Relaxed structures: Fm-3m Al(100) on Pm-3m LaMg(100)

2 cells of Al(100) on 1 of LaMg(100), with [010] along [010]; the film is strained by −0.4% and −0.4% in the plane and +0.5% along its normal. The learned potential PET-MAD placed the film on the substrate, for up to three pairs of terminations. DFT then relaxed up to 6 Å on each side of the interface, with the rest of the substrate held and the rest of the film rigid, and the same atoms of each slab alone.

The interface (12 Al, 3 La and 3 Mg atoms), relaxed in r2SCAN+rVV10:
18
Lattice="3.9634 0 0 0 3.9634 0 0 0 35.84" pbc="T T F"
Mg 1.984 1.974 6.596
La 0 3.959 8.57
Mg 1.984 1.979 10.554
La 0.003 3.962 12.495
Mg 1.985 1.981 14.484
La 0.004 0.001 16.6
Al 1.985 0.003 19.195
Al 0.003 1.985 19.195
Al 0.003 0.004 21.196
Al 1.985 1.985 21.202
Al 1.985 0.004 23.204
Al 0.003 1.986 23.204
Al 0.003 0.004 25.285
Al 1.985 1.986 25.285
Al 1.984 0.003 27.304
Al 0.003 1.985 27.304
Al 0.004 0.002 29.339
Al 1.986 1.984 29.339

The slab of Pm-3m LaMg(100) alone (3 La and 3 Mg atoms), relaxed in r2SCAN+rVV10:
6
Lattice="3.9634 0 0 0 3.9634 0 0 0 23.04" pbc="T T F"
Mg 1.984 1.974 6.663
La 0 3.959 8.638
Mg 1.984 1.979 10.622
La 0.002 3.96 12.607
Mg 1.983 1.977 14.559
La 0.002 3.958 16.456

The strained slab of Fm-3m Al(100) alone (12 Al atoms), relaxed in r2SCAN+rVV10:
12
Lattice="3.9634 0 0 0 3.9634 0 0 0 24" pbc="T T F"
Al 1.984 0.006 6.909
Al 0.002 1.988 6.909
Al 0.002 0.006 8.922
Al 1.984 1.988 8.922
Al 1.984 0.006 10.938
Al 0.002 1.988 10.938
Al 0.002 0.006 13.012
Al 1.983 1.988 13.012
Al 1.983 0.005 15.031
Al 0.001 1.987 15.031
Al 0.003 0.004 17.066
Al 1.984 1.986 17.066

The interface (12 Al, 3 La and 3 Mg atoms), relaxed in r2SCAN+rVV10:
18
Lattice="3.9634 0 0 0 3.9634 0 0 0 34.56" pbc="T T F"
La 3.96 3.962 6.782
Mg 1.98 1.981 8.626
La 3.959 0.001 10.594
Mg 1.979 1.984 12.617
La 3.962 0.003 14.582
Mg 1.981 1.985 15.889
Al 1.981 0.004 17.799
Al 3.963 1.986 17.799
Al 0 0.005 19.786
Al 1.982 1.987 19.769
Al 1.982 0.006 21.77
Al 0.001 1.987 21.77
Al 0.001 0.006 23.84
Al 1.983 1.988 23.84
Al 1.982 0.005 25.859
Al 0.001 1.987 25.859
Al 0.002 0.004 27.894
Al 1.984 1.986 27.894

The slab of Pm-3m LaMg(100) alone (3 La and 3 Mg atoms), relaxed in r2SCAN+rVV10:
6
Lattice="3.9634 0 0 0 3.9634 0 0 0 23.04" pbc="T T F"
La 3.96 3.962 6.65
Mg 1.98 1.981 8.495
La 3.959 0.001 10.463
Mg 1.977 1.982 12.443
La 3.959 0 14.425
Mg 1.978 1.982 16.518
